Relaxed structures from a DFT study of interstitial H near the interface of amorphous HfO2 on amorphous InGa3Zn2O8

They can include metastable forms and reference structures, such as a clean host or a free molecule. Learned potentials proposed many of the starting structures, and made any amorphous part.

A periodic cell (Ga30HHf40In10O160Zn20, charge -1), relaxed in r2SCAN:
261
Lattice="11 0 0 0 11 0 0 0 25.96" pbc="T T T"
O 6.269 8.332 0.011
Ga 0.846 4.808 0.194
O 0.623 1.309 0.329
Ga 1.834 9.328 0.553
O 4.291 10.994 0.634
O 4.299 5.671 0.654
O 0.58 7.992 0.745
H 3.347 5.55 0.888
O 10.29 5.798 0.939
O 3.473 8.418 0.945
Zn 4.82 1.915 1.01
In 9.709 2.417 1.055
O 7.676 9.939 1.315
O 1.895 5.515 1.645
Zn 7.286 0.831 1.714
O 7.082 5.772 1.78
Zn 7.066 7.934 1.788
In 9.773 9.825 1.805
O 1.026 10.356 1.896
Ga 1.409 1.285 2.079
O 3.168 2.024 2.141
Ga 4.502 9.775 2.069
O 6.326 2.54 2.163
Ga 0.532 6.764 2.22
O 0.593 3.04 2.299
O 9.031 7.748 2.26
O 9.322 0.875 2.48
Ga 8.883 5.645 2.509
O 8.991 3.754 2.57
Zn 2.604 3.805 2.729
Zn 5.899 4.406 2.717
In 3.446 6.881 2.837
O 5.254 8.092 2.936
O 5.748 0.023 2.975
O 1.641 7.903 3.154
O 4.15 4.911 3.433
O 3.317 10.153 3.437
O 10.61 5.828 3.54
Zn 4.04 0.987 3.686
Zn 7.808 2.734 3.72
Ga 1.474 9.71 3.743
Ga 0.054 4.033 3.809
O 10.352 9.645 3.933
O 1.191 0.782 4.027
O 8.181 6.111 4.268
Ga 6.788 10.722 4.438
In 10.117 0.772 4.536
In 9.205 7.926 4.473
O 1.79 4.098 4.565
O 7.285 8.982 4.671
O 6.499 3.731 4.77
Ga 5.687 8.036 4.759
O 8.032 1.059 4.94
O 10.128 2.98 5.013
O 3.165 6.734 5.016
O 3.727 2.012 5.22
Ga 3.29 4.918 5.262
Ga 7.195 5.246 5.51
O 1.626 9.352 5.604
O 5.845 6.479 5.66
O 5.907 0.223 5.973
In 1.941 1.295 6.007
Zn 5.137 2.938 6.084
Ga 2.726 8.034 6.178
O 4.574 8.693 6.282
O 9.772 7.912 6.47
O 10.845 0.357 6.564
Zn 0.035 9.341 6.73
Ga 7.478 1.081 6.808
Ga 10.446 3.415 6.785
O 4.1 4.488 6.868
Ga 4.744 10.377 7.097
O 7.894 5.194 7.223
O 1.095 2.737 7.277
O 10.502 5.167 7.296
O 3.048 0.041 7.399
Zn 5.611 7.192 7.405
O 6.342 2.371 7.499
O 9.119 2.319 7.594
Ga 9.104 6.622 7.609
O 1.995 7.5 7.782
O 8.351 10.743 7.797
Ga 9.961 0.635 8.247
O 7.38 7.641 8.216
Zn 0.901 5.912 8.287
O 5.79 10.432 8.597
In 7.707 3.621 8.658
O 0.373 9.871 8.693
Ga 4.193 4.638 8.801
O 4.529 6.636 8.892
Ga 7.44 9.415 8.853
Ga 2.204 10.349 8.899
Zn 1.735 2.646 9.02
Zn 5.447 1.536 9.133
O 3.76 2.837 9.161
O 10.188 6.919 9.219
Ga 2.843 7.396 9.489
O 6.008 4.599 9.632
O 2.348 5.466 9.611
O 3.468 9.187 9.592
O 1.947 0.78 9.992
O 7.165 2.032 10.033
Ga 10.706 8.704 10.024
O 9.896 1.034 10.092
O 8.929 9.338 10.146
In 6.316 6.643 10.184
O 8.848 4.165 10.455
O 6.41 8.834 10.486
O 1.329 7.861 10.627
Ga 9.541 5.883 10.674
Ga 4.862 9.9 10.692
O 4.875 0.721 10.796
O 1.092 3.141 10.761
Ga 8.26 0.916 11.005
Zn 0.484 0.464 11.171
In 3.328 1.992 11.2
O 8.133 6.862 11.205
Ga 1.815 4.799 11.402
Zn 7.139 3.467 11.487
O 3.52 4.03 11.684
O 10.961 5.342 11.694
Ga 7.936 8.797 11.696
O 5.055 6.705 11.865
O 0.072 9.629 11.881
In 10.21 3.134 11.975
O 7.669 10.671 12.227
O 4.504 9.391 12.409
O 8.268 2.105 12.493
Ga 4.709 5.079 12.509
Ga 1.117 8.066 12.508
O 2.093 6.351 12.837
O 2.791 0.957 12.932
O 10.947 1.317 12.857
O 6.209 4.13 12.963
Zn 5.667 8.066 13.195
O 1.298 3.762 13.328
O 10.572 7.428 13.424
O 7.567 8.248 13.398
Zn 10.322 10.417 13.468
Zn 3.43 10.239 13.64
O 9.705 4.179 13.802
Hf 0.226 5.53 13.856
Hf 7.386 0.813 14.069
Hf 1.546 1.99 14.078
O 2.09 8.637 14.08
O 4.271 5.246 14.364
Zn 8.902 7.466 14.535
O 5.703 2.022 14.688
Hf 3.15 6.92 14.701
O 8.875 10.675 14.744
Hf 5.708 4.016 15.014
O 4.888 7.946 14.975
O 0.463 10.745 15.071
O 8.452 2.139 15.329
O 6.083 10.615 15.27
O 1.632 5.668 15.361
O 3.025 2.469 15.493
O 3.263 10.595 15.539
O 7.296 5.068 15.571
O 10.041 5.956 15.607
O 0.409 2.155 15.761
Hf 9.1 4.094 15.782
Hf 9.914 0.84 16.102
Hf 4.578 0.993 16.099
Hf 1.54 9.45 16.139
O 7.916 7.872 16.162
Hf 6.136 8.862 16.415
O 2.666 7.657 16.602
O 10.961 8.108 16.71
O 5.389 3.933 17.01
O 10.928 4.104 17.034
Hf 1.809 2.981 17.142
Hf 0.654 6.204 17.066
O 5.443 7.18 17.541
O 10.069 10.379 17.51
O 5.924 1.19 17.606
O 8.407 4.268 17.7
Hf 9.105 8.486 17.739
Hf 6.82 5.631 17.775
O 9.488 1.824 17.885
O 3.472 1.861 17.882
O 4.915 9.703 17.932
O 7.46 9.689 17.903
O 2.127 10.072 17.895
O 2.156 4.822 18.002
Hf 3.65 8.082 18.421
O 1.019 1.769 18.556
O 8.203 6.838 18.677
Hf 5.262 2.837 18.774
Hf 10.018 3.64 18.877
O 10.716 5.756 18.887
O 1.621 7.506 18.982
Hf 6.374 10.92 19.213
Hf 10.031 0.409 19.257
Hf 2.635 0.487 19.302
O 6.042 4.777 19.398
O 10.098 8.425 19.546
O 3.813 6.468 19.672
O 6.892 2.088 19.779
Hf 1.75 5.612 19.904
O 4.599 0.913 19.986
O 3.22 9.408 20.093
O 8.323 10.791 20.128
O 8.818 4.515 20.246
O 0.74 10.774 20.168
O 0.692 3.892 20.298
O 4.152 3.429 20.382
Hf 9.428 6.486 20.433
O 9.81 2.079 20.465
Hf 0.938 8.757 20.507
O 6.107 9.717 20.938
O 2.328 1.598 21.117
Hf 4.728 5.308 21.138
Hf 7.606 3.226 21.276
O 0.378 6.772 21.252
O 8.011 7.653 21.318
Hf 0.522 2.293 21.515
O 2.629 5.562 21.721
Hf 8.073 9.595 21.806
Hf 4.196 1.969 21.941
Hf 4.331 9.014 21.857
O 10.235 9.461 21.917
O 6.619 4.872 21.973
O 5.269 7.144 22.046
O 2.249 8.414 22.148
O 6.212 2.099 22.472
O 9.116 5.7 22.457
O 4.182 10.934 22.499
O 4.232 3.939 22.819
O 8.674 2.807 22.945
Hf 7.223 6.63 22.963
O 0.438 3.474 23.105
Hf 1.594 6.725 23.059
O 0.41 0.913 23.212
O 7.224 8.648 23.516
O 8.642 10.738 23.479
Hf 10.635 10.129 23.729
Hf 9.609 4.386 23.898
O 0.265 8.168 23.928
O 3.157 1.72 23.99
O 4.27 8.913 24.012
O 3.101 6.341 24.34
Hf 7.105 2.137 24.377
O 0.291 5.765 24.504
O 5.769 5.9 24.532
Hf 3.903 10.868 24.547
O 6.057 0.265 24.641
Hf 1.249 2.176 24.629
Hf 4.146 4.41 24.692
O 8.467 6.427 24.756
O 1.931 10.247 24.935
O 8.026 3.841 25.113
Hf 7.478 9.932 25.158
O 5.421 2.958 25.347
Hf 4.589 7.456 25.334
O 2.32 3.826 25.435
Hf 10.162 7.331 25.39
O 10.66 3.469 25.5
O 9.582 9.38 25.494
O 8.211 1.195 25.842
Zn 7.145 5.351 25.892

A periodic cell (Ga30HHf40In10O160Zn20, charge +1), relaxed in HSE06:
261
Lattice="11 0 0 0 11 0 0 0 25.96" pbc="T T T"
O 6.211 8.385 0.062
Ga 0.84 4.838 0.154
O 0.641 1.342 0.386
Ga 1.807 9.363 0.577
O 4.306 0.012 0.668
O 4.264 5.747 0.728
O 0.468 8.106 0.836
H 3.306 5.571 0.861
O 10.283 5.837 0.937
Zn 4.817 1.93 1.014
O 3.435 8.446 0.967
In 9.761 2.424 1.096
O 7.721 9.954 1.304
O 1.863 5.529 1.632
Zn 7.303 0.836 1.682
O 7.096 5.763 1.792
Zn 7.069 7.945 1.78
In 9.79 9.807 1.805
O 1.039 10.387 1.951
Ga 1.429 1.293 2.12
Ga 4.496 9.782 2.077
O 3.178 2.035 2.187
O 6.313 2.523 2.223
Ga 0.518 6.774 2.224
O 8.992 7.753 2.328
O 0.607 3.026 2.374
O 9.35 0.866 2.506
Ga 8.886 5.644 2.531
O 8.992 3.75 2.589
Zn 2.588 3.826 2.732
Zn 5.903 4.409 2.69
In 3.454 6.874 2.755
O 5.769 0.006 2.986
O 5.233 8.088 2.95
O 1.662 7.881 3.159
O 4.16 4.918 3.424
O 10.611 5.819 3.535
O 3.332 10.158 3.462
Zn 4.058 0.991 3.697
Zn 7.793 2.73 3.721
Ga 1.495 9.69 3.747
Ga 0.073 4.049 3.846
O 10.326 9.637 3.947
O 1.194 0.768 4.088
O 8.209 6.09 4.306
Ga 6.785 10.701 4.445
In 10.124 0.762 4.529
In 9.151 7.942 4.486
O 1.812 4.174 4.585
O 7.23 8.96 4.697
O 6.518 3.721 4.819
Ga 5.63 7.999 4.764
O 8.041 1.026 4.949
O 10.171 2.962 5.032
O 3.285 6.796 4.97
Ga 3.329 4.979 5.232
O 3.724 1.971 5.261
Ga 7.213 5.237 5.536
O 1.619 9.324 5.6
O 5.881 6.478 5.692
O 5.9 0.228 5.963
In 1.943 1.268 6.021
Zn 5.121 2.941 6.102
Ga 2.744 8.032 6.157
O 4.582 8.696 6.29
O 9.77 7.887 6.457
O 10.819 0.323 6.562
Zn 0.04 9.312 6.731
Ga 7.459 1.068 6.802
Ga 10.453 3.394 6.8
O 4.091 4.508 6.846
Ga 4.751 10.377 7.093
O 7.938 5.173 7.235
O 1.067 2.649 7.302
O 10.532 5.135 7.31
O 3.044 0.008 7.385
Zn 5.638 7.198 7.426
O 6.351 2.361 7.503
O 9.106 2.316 7.586
Ga 9.12 6.61 7.615
O 2.028 7.463 7.745
O 8.337 10.736 7.775
Ga 9.932 0.635 8.211
O 7.405 7.637 8.197
Zn 0.907 5.913 8.305
O 5.809 10.419 8.57
In 7.704 3.612 8.675
O 0.411 9.827 8.68
Ga 4.2 4.657 8.787
Ga 7.45 9.399 8.842
O 4.536 6.651 8.894
Ga 2.217 10.344 8.906
Zn 1.771 2.655 9.026
Zn 5.463 1.559 9.152
O 3.776 2.861 9.151
O 10.193 6.9 9.213
O 6.014 4.635 9.547
Ga 2.848 7.392 9.469
O 2.37 5.459 9.599
O 3.472 9.18 9.581
O 1.954 0.782 9.972
O 9.901 0.987 10.036
Ga 10.723 8.699 10.027
O 7.172 2.051 10.058
O 8.94 9.316 10.117
In 6.309 6.632 10.207
O 8.853 4.167 10.437
O 6.416 8.827 10.456
O 1.339 7.833 10.608
O 4.835 0.703 10.748
Ga 9.547 5.87 10.682
Ga 4.868 9.887 10.689
O 1.104 3.149 10.752
Ga 8.296 0.938 11.001
Zn 0.485 0.452 11.139
In 3.325 1.986 11.209
O 8.135 6.86 11.161
Ga 1.832 4.793 11.412
Zn 7.234 3.476 11.554
O 3.53 4.011 11.681
O 10.964 5.324 11.692
Ga 7.94 8.812 11.669
O 0.085 9.598 11.848
O 5.072 6.667 11.874
In 10.275 3.143 12.036
O 7.679 10.688 12.192
O 4.534 9.379 12.397
O 8.357 2.103 12.482
Ga 4.712 5.05 12.534
Ga 1.131 8.03 12.499
O 10.988 1.291 12.82
O 2.102 6.315 12.822
O 2.813 0.945 12.921
O 6.214 4.108 12.97
Zn 5.692 8.051 13.196
O 1.278 3.72 13.326
O 10.588 7.404 13.41
O 7.596 8.244 13.356
Zn 10.385 10.415 13.464
Zn 3.447 10.216 13.631
O 9.707 4.19 13.815
Hf 0.246 5.517 13.872
Hf 7.411 0.792 14.086
Hf 1.564 1.942 14.099
O 2.105 8.611 14.056
O 4.293 5.232 14.376
Zn 8.915 7.463 14.524
O 5.729 2.016 14.713
Hf 3.174 6.915 14.711
O 8.924 10.676 14.721
Hf 5.737 4.006 15.042
O 4.915 7.928 14.97
O 0.529 10.785 15.06
O 8.471 2.123 15.33
O 6.124 10.607 15.268
O 1.654 5.67 15.366
O 3.028 2.432 15.497
O 3.294 10.57 15.529
O 7.327 5.042 15.596
O 10.073 5.934 15.617
O 0.4 2.189 15.754
Hf 9.133 4.075 15.811
Hf 9.941 0.839 16.103
Hf 4.599 0.972 16.109
Hf 1.566 9.444 16.149
O 7.95 7.877 16.155
Hf 6.161 8.846 16.426
O 2.699 7.667 16.597
O 10.99 8.097 16.712
O 5.41 3.947 17.033
Hf 1.824 2.977 17.149
O 10.95 4.103 17.066
Hf 0.669 6.187 17.078
O 10.096 10.371 17.497
O 5.942 1.191 17.612
O 5.479 7.176 17.551
O 8.438 4.267 17.727
Hf 9.128 8.479 17.739
Hf 6.842 5.611 17.802
O 9.521 1.823 17.881
O 3.496 1.859 17.879
O 4.936 9.699 17.922
O 7.48 9.677 17.899
O 2.155 10.06 17.895
O 2.167 4.818 18.009
Hf 3.673 8.075 18.428
O 1.053 1.755 18.548
O 8.23 6.835 18.69
Hf 5.274 2.826 18.787
Hf 10.045 3.638 18.906
O 10.744 5.75 18.918
O 1.649 7.499 18.991
Hf 10.048 0.402 19.249
Hf 6.389 10.912 19.203
Hf 2.657 0.482 19.299
O 6.089 4.746 19.434
O 10.117 8.42 19.55
O 3.834 6.448 19.663
O 6.899 2.084 19.801
Hf 1.765 5.606 19.913
O 4.615 0.918 19.986
O 3.251 9.403 20.093
O 8.337 10.785 20.116
O 0.759 10.769 20.164
O 0.727 3.877 20.319
O 8.864 4.516 20.301
O 9.868 2.061 20.447
O 4.177 3.432 20.402
Hf 9.44 6.5 20.448
Hf 0.953 8.757 20.501
O 6.116 9.723 20.922
O 2.356 1.572 21.124
Hf 4.73 5.321 21.149
Hf 7.567 3.267 21.274
O 0.389 6.78 21.27
O 8.029 7.664 21.351
Hf 0.558 2.264 21.514
O 2.646 5.59 21.733
Hf 8.066 9.612 21.8
Hf 4.214 1.972 21.945
Hf 4.351 9.036 21.862
O 10.233 9.467 21.924
O 6.61 4.909 22.004
O 5.258 7.161 22.056
O 2.261 8.434 22.143
O 6.214 2.138 22.509
O 9.106 5.735 22.536
O 4.231 10.95 22.53
O 4.222 3.941 22.837
O 8.685 2.788 22.906
Hf 7.209 6.667 22.987
O 0.476 3.445 23.118
Hf 1.606 6.761 23.056
O 0.423 0.916 23.24
O 7.126 8.705 23.487
O 8.633 10.733 23.49
Hf 10.627 10.141 23.722
Hf 9.665 4.326 23.829
O 3.174 1.726 24.018
O 0.312 8.205 23.967
O 4.239 8.933 24.027
Hf 7.114 2.193 24.395
O 3.08 6.343 24.384
O 0.278 5.784 24.495
O 5.736 5.935 24.565
Hf 3.931 10.887 24.568
O 6.094 0.308 24.71
Hf 1.274 2.166 24.658
Hf 4.146 4.435 24.686
O 8.38 6.676 24.823
O 8.018 3.957 24.997
O 1.957 10.306 24.993
Hf 7.477 9.909 25.136
Hf 4.561 7.484 25.339
O 5.429 3.007 25.395
Hf 10.162 7.35 25.38
O 10.662 3.483 25.516
O 2.325 3.838 25.452
O 9.585 9.416 25.492
O 8.241 1.339 25.897
Zn 7.182 5.428 25.876

A periodic cell (Ga30HHf40In10O160Zn20, charge -1), relaxed in HSE06:
261
Lattice="11 0 0 0 11 0 0 0 25.96" pbc="T T T"
O 6.253 8.466 -0.001
Ga 0.84 4.853 0.147
O 0.63 1.345 0.397
Ga 1.765 9.397 0.549
O 4.322 0.091 0.666
O 4.476 5.968 0.724
O 0.469 8.1 0.845
O 10.259 5.851 0.915
O 3.423 8.559 0.888
Zn 4.692 2.03 1.037
In 9.736 2.434 1.081
H 4.171 3.698 1.07
O 7.704 9.988 1.307
O 1.812 5.499 1.634
Zn 7.266 0.854 1.674
O 7.129 5.786 1.678
Zn 7.011 7.926 1.748
In 9.754 9.797 1.836
Zn 5.583 4.523 1.983
O 0.995 10.362 1.968
O 6.309 2.536 2.116
Ga 4.466 9.815 2.077
Ga 1.342 1.273 2.179
Ga 0.499 6.749 2.241
O 3.072 1.915 2.335
O 8.936 7.754 2.332
O 0.566 3.021 2.383
In 3.448 6.801 2.428
O 9.372 0.854 2.473
O 8.921 3.734 2.542
Ga 8.855 5.615 2.513
Zn 2.667 3.819 2.646
O 5.199 8.086 2.858
O 5.726 0.019 3.02
O 1.698 7.826 3.137
O 4.219 4.959 3.39
O 10.568 5.795 3.529
O 3.31 10.105 3.498
Zn 7.536 2.914 3.588
Ga 1.48 9.626 3.735
Zn 4.007 0.942 3.775
Ga 0.149 4.066 3.861
O 10.245 9.601 3.979
O 1.12 0.706 4.128
O 8.163 6.021 4.294
In 10.049 0.773 4.505
O 1.885 4.269 4.539
In 8.999 7.934 4.484
Ga 6.719 10.617 4.476
Ga 5.393 7.857 4.705
O 7.055 8.855 4.719
O 3.451 6.921 4.904
O 8.009 0.909 4.968
O 10.241 2.958 5.03
O 6.603 3.537 5.108
Ga 3.429 5.071 5.142
O 3.669 1.896 5.358
Ga 7.185 5.18 5.551
O 1.561 9.274 5.596
O 5.875 6.429 5.725
O 5.852 0.208 5.995
In 1.861 1.22 6.04
Ga 2.735 8.032 6.149
Zn 5.041 2.907 6.172
O 4.546 8.685 6.365
O 9.688 7.884 6.452
O 10.762 0.306 6.584
Zn 10.965 9.306 6.692
Ga 7.411 1.084 6.763
Ga 10.427 3.394 6.792
O 4.044 4.533 6.828
Ga 4.711 10.371 7.125
O 1.016 2.621 7.332
O 10.522 5.134 7.301
O 7.923 5.179 7.273
Zn 5.638 7.237 7.414
O 2.99 10.969 7.403
O 6.297 2.311 7.581
O 9.067 2.329 7.576
Ga 9.103 6.596 7.617
O 2.03 7.417 7.73
O 8.265 10.765 7.822
Ga 9.874 0.656 8.203
O 7.378 7.636 8.248
Zn 0.911 5.885 8.28
O 5.739 10.378 8.635
In 7.67 3.599 8.674
O 0.394 9.776 8.676
Ga 4.198 4.665 8.758
O 4.531 6.649 8.897
Ga 7.424 9.404 8.866
Ga 2.176 10.314 8.917
Zn 1.766 2.648 9.024
Zn 5.452 1.539 9.192
O 3.756 2.876 9.159
O 10.179 6.882 9.215
Ga 2.837 7.376 9.46
O 6 4.63 9.561
O 2.357 5.453 9.605
O 3.431 9.162 9.617
O 1.938 0.767 9.975
O 9.885 0.987 10.035
Ga 10.709 8.668 10.018
O 7.162 2.055 10.1
O 8.938 9.305 10.135
In 6.311 6.634 10.191
O 8.856 4.15 10.444
O 6.417 8.825 10.493
O 1.318 7.806 10.614
Ga 9.543 5.856 10.683
Ga 4.858 9.887 10.67
O 4.812 0.709 10.785
O 1.12 3.139 10.767
Ga 8.294 0.939 11.019
Zn 0.465 0.437 11.129
In 3.292 1.994 11.211
O 8.133 6.841 11.177
Ga 1.836 4.798 11.409
Zn 7.237 3.479 11.564
O 3.525 4.011 11.711
O 10.966 5.316 11.695
Ga 7.946 8.8 11.683
O 5.084 6.663 11.877
O 0.087 9.594 11.859
In 10.276 3.146 12.043
O 7.687 10.684 12.21
O 4.533 9.377 12.39
O 8.357 2.103 12.504
Ga 4.719 5.05 12.543
Ga 1.131 8.027 12.499
O 10.978 1.288 12.811
O 2.107 6.311 12.827
O 2.802 0.939 12.925
O 6.225 4.117 12.983
Zn 5.695 8.055 13.19
O 1.269 3.708 13.341
O 10.592 7.397 13.412
O 7.602 8.237 13.369
Zn 10.395 10.415 13.471
Zn 3.451 10.217 13.624
O 9.706 4.2 13.818
Hf 0.258 5.513 13.878
Hf 7.415 0.795 14.093
Hf 1.549 1.923 14.107
O 2.109 8.611 14.053
O 4.31 5.24 14.391
Zn 8.922 7.447 14.535
O 5.729 2.026 14.719
Hf 3.184 6.926 14.717
O 8.938 10.683 14.723
O 4.928 7.931 14.971
Hf 5.76 4.019 15.057
O 0.561 10.825 15.055
O 8.464 2.127 15.337
O 6.132 10.61 15.266
O 1.67 5.678 15.371
O 3.012 2.417 15.497
O 3.312 10.563 15.524
O 7.355 5.042 15.604
O 10.09 5.937 15.621
O 0.368 2.234 15.742
Hf 9.164 4.068 15.825
Hf 9.946 0.855 16.102
Hf 4.602 0.979 16.112
O 7.968 7.894 16.156
Hf 1.58 9.465 16.165
Hf 6.171 8.85 16.436
O 2.717 7.685 16.604
O 0.006 8.11 16.706
O 5.42 3.962 17.045
Hf 1.83 2.998 17.147
O 10.975 4.128 17.076
Hf 0.692 6.206 17.089
O 10.122 10.383 17.481
O 5.944 1.2 17.595
O 5.501 7.168 17.561
O 8.467 4.276 17.729
Hf 9.14 8.496 17.745
Hf 6.867 5.599 17.83
O 9.538 1.84 17.867
O 3.504 1.893 17.881
O 4.944 9.69 17.912
O 7.493 9.693 17.896
O 2.152 10.114 17.888
O 2.191 4.837 18.008
Hf 3.703 8.062 18.45
O 1.063 1.772 18.532
O 8.252 6.848 18.685
Hf 5.278 2.826 18.808
Hf 10.081 3.653 18.92
O 10.769 5.776 18.918
O 1.678 7.52 18.989
Hf 10.092 0.419 19.237
Hf 6.421 10.95 19.215
Hf 2.695 0.508 19.316
O 6.167 4.702 19.457
O 10.147 8.45 19.54
O 3.851 6.427 19.681
O 6.935 2.081 19.754
Hf 1.783 5.629 19.924
O 4.643 0.937 19.95
O 3.271 9.427 20.082
O 8.381 10.807 20.098
O 0.793 10.8 20.18
O 0.757 3.894 20.307
O 8.902 4.54 20.296
O 9.918 2.073 20.416
O 4.238 3.461 20.468
Hf 9.467 6.528 20.462
Hf 0.976 8.781 20.518
O 6.148 9.78 20.927
O 2.397 1.624 21.11
Hf 7.525 3.336 21.221
Hf 4.703 5.349 21.263
O 0.416 6.805 21.264
O 8.053 7.714 21.315
Hf 0.585 2.267 21.514
O 2.641 5.601 21.752
Hf 8.11 9.655 21.802
Hf 4.371 9.104 21.877
O 10.283 9.474 21.933
O 6.613 4.964 22.008
O 5.267 7.226 22.036
Hf 4.21 2.064 22.054
O 2.284 8.455 22.133
O 6.228 2.165 22.435
O 4.232 0.019 22.527
O 9.126 5.785 22.506
O 8.694 2.853 22.811
O 4.213 4.009 22.956
Hf 7.23 6.728 22.971
O 0.489 3.458 23.095
Hf 1.642 6.786 23.093
O 0.438 0.941 23.214
O 7.168 8.764 23.46
O 8.688 10.782 23.471
Hf 10.676 10.163 23.741
Hf 9.701 4.348 23.783
O 3.174 1.74 24.038
O 0.359 8.228 23.986
O 4.232 8.991 23.995
Hf 7.169 2.196 24.329
O 3.108 6.386 24.387
O 0.28 5.805 24.474
O 5.793 5.991 24.486
O 6.101 0.321 24.642
Hf 3.952 10.908 24.585
Hf 1.268 2.173 24.677
O 8.409 6.732 24.77
Hf 4.173 4.473 24.892
O 8.106 3.953 24.97
O 1.91 10.357 24.968
Hf 7.51 9.979 25.142
O 5.573 3.029 25.204
Hf 4.624 7.504 25.322
O 2.272 3.862 25.373
Hf 10.178 7.369 25.381
O 10.666 3.488 25.496
O 9.61 9.437 25.488
O 8.248 1.297 25.85
Zn 7.25 5.458 25.771
